Relaxed structures from a DFT study of RhCl2 adsorbed on Al/Rh-terminated RhAl(110)

They can include metastable forms and reference structures, such as a clean host or a free molecule. Learned potentials proposed many of the starting structures, and made any amorphous part.

A slab (Al32Cl2Rh33), relaxed in rev-vdW-DF2 with the first 32 atoms held:
67
Lattice="10.3569 0 0 -3.4523 9.7646 0 0 0 22.5" pbc="T T F"
Rh 0.863 1.221 6
Al 3.452 1.221 6
Rh 6.042 1.221 6
Al 8.631 1.221 6
Al 0 3.662 6
Rh 2.589 3.662 6
Al 5.178 3.662 6
Rh 7.768 3.662 6
Rh -0.863 6.103 6
Al 1.726 6.103 6
Rh 4.315 6.103 6
Al 6.905 6.103 6
Al -1.726 8.544 6
Rh 0.863 8.544 6
Al 3.452 8.544 6
Rh 6.042 8.544 6
Al 0 0 8.114
Rh 2.589 0 8.114
Al 5.178 0 8.114
Rh 7.768 0 8.114
Rh -0.863 2.441 8.114
Al 1.726 2.441 8.114
Rh 4.315 2.441 8.114
Al 6.905 2.441 8.114
Al -1.726 4.882 8.114
Rh 0.863 4.882 8.114
Al 3.452 4.882 8.114
Rh 6.042 4.882 8.114
Rh -2.589 7.324 8.114
Al 0 7.324 8.114
Rh 2.589 7.324 8.114
Al 5.179 7.324 8.114
Rh 0.861 1.218 10.192
Al 3.456 1.229 10.233
Rh 6.059 1.208 10.196
Al 0.007 3.668 10.233
Rh 2.589 3.662 10.176
Al 5.172 3.655 10.233
Rh 7.768 3.662 10.181
Rh -0.88 6.115 10.196
Al 1.722 6.095 10.233
Rh 4.317 6.105 10.192
Rh 0.863 8.544 10.181
Rh 6.042 8.544 10.214
Al 8.628 1.218 10.264
Al 6.908 6.106 10.264
Al -1.728 8.54 10.264
Al 3.454 8.548 10.264
Rh 2.626 0.025 12.235
Rh 4.314 2.442 12.242
Rh -0.852 2.484 12.236
Rh 6.031 4.839 12.236
Rh 0.864 4.882 12.242
Rh 2.552 7.299 12.236
Rh 7.721 0.033 12.335
Rh -2.543 7.291 12.335
Al 5.161 0.017 12.418
Al 0.05 0.07 12.371
Al 1.748 2.473 12.443
Al 6.883 2.452 12.418
Al -1.704 4.872 12.418
Al 3.43 4.851 12.443
Al 0.018 7.306 12.418
Al 5.129 7.253 12.37
Rh 6.04 8.545 14.12
Cl 7.682 0.06 14.816
Cl -2.506 7.264 14.816

A slab (Al32Cl2Rh33), relaxed in rev-vdW-DF2 with the first 32 atoms held:
67
Lattice="10.3569 0 0 -3.4523 9.7646 0 0 0 22.5" pbc="T T F"
Rh 0.863 1.221 6
Al 3.452 1.221 6
Rh 6.042 1.221 6
Al 8.631 1.221 6
Al 0 3.662 6
Rh 2.589 3.662 6
Al 5.178 3.662 6
Rh 7.768 3.662 6
Rh -0.863 6.103 6
Al 1.726 6.103 6
Rh 4.315 6.103 6
Al 6.905 6.103 6
Al -1.726 8.544 6
Rh 0.863 8.544 6
Al 3.452 8.544 6
Rh 6.042 8.544 6
Al 0 0 8.114
Rh 2.589 0 8.114
Al 5.178 0 8.114
Rh 7.768 0 8.114
Rh -0.863 2.441 8.114
Al 1.726 2.441 8.114
Rh 4.315 2.441 8.114
Al 6.905 2.441 8.114
Al -1.726 4.882 8.114
Rh 0.863 4.882 8.114
Al 3.452 4.882 8.114
Rh 6.042 4.882 8.114
Rh -2.589 7.324 8.114
Al 0 7.324 8.114
Rh 2.589 7.324 8.114
Al 5.179 7.324 8.114
Rh 0.863 1.221 10.179
Al 3.44 1.23 10.246
Rh 6.042 1.221 10.192
Al 8.643 1.212 10.246
Al 0.003 3.665 10.233
Rh 2.586 3.666 10.189
Al 5.17 3.655 10.248
Rh 7.755 3.661 10.202
Rh -0.863 6.103 10.18
Rh 4.315 6.103 10.206
Al -1.729 8.54 10.233
Rh 0.876 8.545 10.202
Rh 6.045 8.54 10.189
Al 3.461 8.551 10.248
Al 1.727 6.112 10.267
Al 6.904 6.094 10.267
Rh -0.825 2.463 12.236
Rh -0.901 9.743 12.236
Al 5.081 0.037 12.349
Al 7.002 2.405 12.349
Rh 4.243 2.479 12.256
Rh 0.84 4.888 12.257
Rh 5.972 4.859 12.301
Rh -2.567 7.318 12.257
Rh 2.659 7.347 12.301
Rh 4.388 9.726 12.255
Al 0.006 0.003 12.443
Al 1.72 2.439 12.443
Al 3.387 4.905 12.406
Al 8.626 4.888 12.407
Al 0.004 7.317 12.407
Al 5.244 7.301 12.406
Rh 6.042 1.22 14.209
Cl 5.996 3.539 14.571
Cl 2.633 8.665 14.571

A slab (Al32Cl2Rh33), relaxed in rev-vdW-DF2 with the first 32 atoms held:
67
Lattice="10.3569 0 0 -3.4523 9.7646 0 0 0 22.5" pbc="T T F"
Rh 0.863 1.221 6
Al 3.452 1.221 6
Rh 6.042 1.221 6
Al 8.631 1.221 6
Al 0 3.662 6
Rh 2.589 3.662 6
Al 5.178 3.662 6
Rh 7.768 3.662 6
Rh -0.863 6.103 6
Al 1.726 6.103 6
Rh 4.315 6.103 6
Al 6.905 6.103 6
Al -1.726 8.544 6
Rh 0.863 8.544 6
Al 3.452 8.544 6
Rh 6.042 8.544 6
Al 0 0 8.114
Rh 2.589 0 8.114
Al 5.178 0 8.114
Rh 7.768 0 8.114
Rh -0.863 2.441 8.114
Al 1.726 2.441 8.114
Rh 4.315 2.441 8.114
Al 6.905 2.441 8.114
Al -1.726 4.882 8.114
Rh 0.863 4.882 8.114
Al 3.452 4.882 8.114
Rh 6.042 4.882 8.114
Rh -2.589 7.324 8.114
Al 0 7.324 8.114
Rh 2.589 7.324 8.114
Al 5.179 7.324 8.114
Rh 0.851 1.22 10.202
Al 3.455 1.224 10.233
Rh 6.038 1.225 10.189
Al 8.622 1.214 10.248
Rh 2.589 3.662 10.18
Rh 7.768 3.662 10.206
Rh -0.86 6.099 10.189
Al 1.723 6.099 10.233
Rh 4.328 6.104 10.202
Al 6.914 6.11 10.248
Al -1.714 8.535 10.246
Rh 0.863 8.544 10.179
Rh 6.042 8.544 10.192
Al 3.44 8.553 10.246
Al -0.001 3.653 10.267
Al 5.179 3.671 10.267
Rh 2.627 0.022 12.236
Rh 2.552 7.302 12.236
Rh 7.695 0.038 12.256
Rh 4.293 2.447 12.257
Rh 9.424 2.418 12.301
Rh 0.886 4.877 12.257
Rh 6.111 4.905 12.301
Rh -2.517 7.285 12.256
Al 5.081 7.361 12.349
Al -3.355 9.728 12.349
Al 1.722 2.447 12.408
Al 6.84 2.464 12.406
Al -1.661 4.86 12.407
Al 3.457 4.876 12.408
Al 0.006 7.326 12.443
Al 1.72 9.762 12.443
Rh 6.042 8.544 14.209
Cl 9.451 1.099 14.572
Cl 6.083 6.224 14.572

A slab (Al32Cl2Rh33), relaxed in rev-vdW-DF2 with the first 32 atoms held:
67
Lattice="10.3569 0 0 -3.4523 9.7646 0 0 0 22.5" pbc="T T F"
Rh 0.863 1.221 6
Al 3.452 1.221 6
Rh 6.042 1.221 6
Al 8.631 1.221 6
Al 0 3.662 6
Rh 2.589 3.662 6
Al 5.178 3.662 6
Rh 7.768 3.662 6
Rh -0.863 6.103 6
Al 1.726 6.103 6
Rh 4.315 6.103 6
Al 6.905 6.103 6
Al -1.726 8.544 6
Rh 0.863 8.544 6
Al 3.452 8.544 6
Rh 6.042 8.544 6
Al 0 0 8.114
Rh 2.589 0 8.114
Al 5.178 0 8.114
Rh 7.768 0 8.114
Rh -0.863 2.441 8.114
Al 1.726 2.441 8.114
Rh 4.315 2.441 8.114
Al 6.905 2.441 8.114
Al -1.726 4.882 8.114
Rh 0.863 4.882 8.114
Al 3.452 4.882 8.114
Rh 6.042 4.882 8.114
Rh -2.589 7.324 8.114
Al 0 7.324 8.114
Rh 2.589 7.324 8.114
Al 5.179 7.324 8.114
Rh 0.845 1.233 10.196
Al 3.448 1.212 10.233
Rh 6.043 1.223 10.193
Rh 2.589 3.662 10.181
Rh 7.768 3.662 10.215
Rh -0.865 6.101 10.193
Al 1.73 6.111 10.233
Rh 4.333 6.09 10.196
Rh 0.863 8.544 10.176
Al 3.446 8.537 10.233
Rh 6.042 8.544 10.181
Al -1.719 8.55 10.234
Al 8.634 1.223 10.265
Al -0.002 3.658 10.264
Al 5.18 3.665 10.264
Al 6.902 6.1 10.265
Rh 2.59 0 12.242
Rh 4.278 2.416 12.235
Rh 0.901 4.907 12.235
Rh 2.588 7.324 12.241
Rh -2.579 7.366 12.236
Rh 4.305 9.721 12.236
Rh -0.817 2.409 12.336
Rh 5.995 4.914 12.336
Al 1.744 2.425 12.418
Al 6.855 2.37 12.371
Al 3.435 4.899 12.418
Al -1.676 4.953 12.371
Al 5.156 7.334 12.418
Al 0.022 7.355 12.443
Al 1.704 9.733 12.443
Al -3.43 9.754 12.418
Rh 7.768 3.661 14.12
Cl -0.776 2.387 14.819
Cl 5.952 4.934 14.818

A slab (Al32Cl2Rh33), relaxed in rev-vdW-DF2 with the first 32 atoms held:
67
Lattice="10.3569 0 0 -3.4523 9.7646 0 0 0 22.5" pbc="T T F"
Rh 0.863 1.221 6
Al 3.452 1.221 6
Rh 6.042 1.221 6
Al 8.631 1.221 6
Al 0 3.662 6
Rh 2.589 3.662 6
Al 5.178 3.662 6
Rh 7.768 3.662 6
Rh -0.863 6.103 6
Al 1.726 6.103 6
Rh 4.315 6.103 6
Al 6.905 6.103 6
Al -1.726 8.544 6
Rh 0.863 8.544 6
Al 3.452 8.544 6
Rh 6.042 8.544 6
Al 0 0 8.114
Rh 2.589 0 8.114
Al 5.178 0 8.114
Rh 7.768 0 8.114
Rh -0.863 2.441 8.114
Al 1.726 2.441 8.114
Rh 4.315 2.441 8.114
Al 6.905 2.441 8.114
Al -1.726 4.882 8.114
Rh 0.863 4.882 8.114
Al 3.452 4.882 8.114
Rh 6.042 4.882 8.114
Rh -2.589 7.324 8.114
Al 0 7.324 8.114
Rh 2.589 7.324 8.114
Al 5.179 7.324 8.114
Rh 0.868 1.218 10.189
Rh 6.038 1.233 10.201
Al 8.643 1.212 10.246
Al -0.004 3.651 10.248
Rh 2.589 3.662 10.206
Al 5.182 3.673 10.249
Rh 7.768 3.662 10.192
Rh -0.86 6.091 10.202
Rh 4.311 6.105 10.189
Al 6.892 6.112 10.246
Al -1.724 8.548 10.233
Rh 0.863 8.544 10.18
Al 3.45 8.54 10.233
Rh 6.042 8.544 10.179
Al 3.46 1.224 10.267
Al 1.718 6.099 10.267
Rh -2.582 7.366 12.236
Rh 4.307 9.722 12.235
Rh -0.803 2.385 12.255
Al 6.972 2.363 12.348
Rh 4.313 2.515 12.301
Rh 0.864 4.809 12.301
Rh 5.981 4.938 12.256
Al 8.564 4.963 12.349
Rh 2.576 7.343 12.256
Rh -0.85 9.746 12.257
Al 5.172 0.002 12.407
Al 1.768 2.388 12.407
Al 3.409 4.936 12.407
Al 0.007 7.322 12.407
Al 5.178 7.33 12.443
Al 6.904 9.758 12.442
Rh 7.767 3.662 14.209
Cl 5.568 2.919 14.57
Cl -0.391 4.402 14.572
